Relaxed crystal structures

Bi3Se2S (P-3m1), relaxed in r2SCAN+D4:
{"group": "P-3m1", "cell": {"a": 4.174, "c": 23.502}, "sites": [["Bi", "2c", 0, 0, 0.1145], ["Bi", "2d", "1/3", "2/3", 0.2775], ["Bi", "2d", "1/3", "2/3", 0.5379], ["S", "2d", "1/3", "2/3", 0.0582], ["Se", "2c", 0, 0, 0.344], ["Se", "2d", "1/3", "2/3", 0.8029]]}
